Relaxed structures from a DFT study of the fcc Ir(111) / 7 atomic planes of Ta-terminated WC-type TaN(0001) / fcc Ir(111) junction

They can include metastable forms and reference structures, such as a clean host or a free molecule. Learned potentials proposed many of the starting structures, and made any amorphous part.

One of the parted halves (Ir80), relaxed in r2SCAN with the first 32 atoms held:
80
Lattice="10.7794 0 0 -5.3897 9.3352 0 0 0 45" pbc="T T F"
Ir -0.112 1.145 35.367
Ir 2.582 1.145 35.367
Ir 5.277 1.145 35.367
Ir 7.972 1.145 35.367
Ir -1.46 3.479 35.367
Ir 1.235 3.479 35.367
Ir 3.93 3.479 35.367
Ir 6.625 3.479 35.367
Ir -2.807 5.813 35.367
Ir -0.112 5.813 35.367
Ir 2.582 5.813 35.367
Ir 5.277 5.813 35.367
Ir -4.155 8.146 35.367
Ir -1.46 8.146 35.367
Ir 1.235 8.146 35.367
Ir 3.93 8.146 35.367
Ir 1.235 1.923 37.597
Ir 3.93 1.923 37.597
Ir 6.625 1.923 37.597
Ir 9.32 1.923 37.597
Ir -0.112 4.257 37.597
Ir 2.582 4.257 37.597
Ir 5.277 4.257 37.597
Ir 7.972 4.257 37.597
Ir -1.46 6.591 37.597
Ir 1.235 6.591 37.597
Ir 3.93 6.591 37.597
Ir 6.625 6.591 37.597
Ir -2.807 8.924 37.597
Ir -0.112 8.924 37.597
Ir 2.582 8.924 37.597
Ir 5.277 8.924 37.597
Ir -0.111 1.144 28.736
Ir 2.584 1.144 28.736
Ir 5.279 1.144 28.736
Ir 7.974 1.144 28.737
Ir -1.458 3.478 28.737
Ir 1.236 3.478 28.737
Ir 3.931 3.478 28.736
Ir 6.626 3.477 28.736
Ir -2.806 5.811 28.736
Ir -0.111 5.812 28.737
Ir 2.584 5.811 28.737
Ir 5.279 5.812 28.736
Ir -4.153 8.145 28.736
Ir -1.458 8.145 28.736
Ir 1.237 8.145 28.737
Ir 3.931 8.145 28.736
Ir 1.232 1.922 30.922
Ir 3.927 1.922 30.922
Ir 6.621 1.922 30.922
Ir 9.317 1.922 30.922
Ir -0.116 4.256 30.923
Ir 2.579 4.256 30.922
Ir 5.274 4.256 30.922
Ir 7.969 4.256 30.922
Ir -1.463 6.59 30.922
Ir 1.232 6.59 30.923
Ir 3.927 6.59 30.922
Ir 6.622 6.59 30.921
Ir -2.81 8.924 30.921
Ir -0.116 8.924 30.922
Ir 2.579 8.923 30.922
Ir 5.274 8.924 30.922
Ir 1.234 0.367 33.148
Ir 3.928 0.367 33.148
Ir 6.623 0.367 33.148
Ir 9.318 0.367 33.148
Ir -0.114 2.701 33.148
Ir 2.581 2.701 33.148
Ir 5.276 2.701 33.148
Ir 7.97 2.701 33.148
Ir -1.462 5.034 33.148
Ir 1.234 5.034 33.149
Ir 3.928 5.035 33.148
Ir 6.623 5.035 33.148
Ir -2.809 7.368 33.148
Ir -0.114 7.368 33.148
Ir 2.581 7.368 33.148
Ir 5.276 7.368 33.148
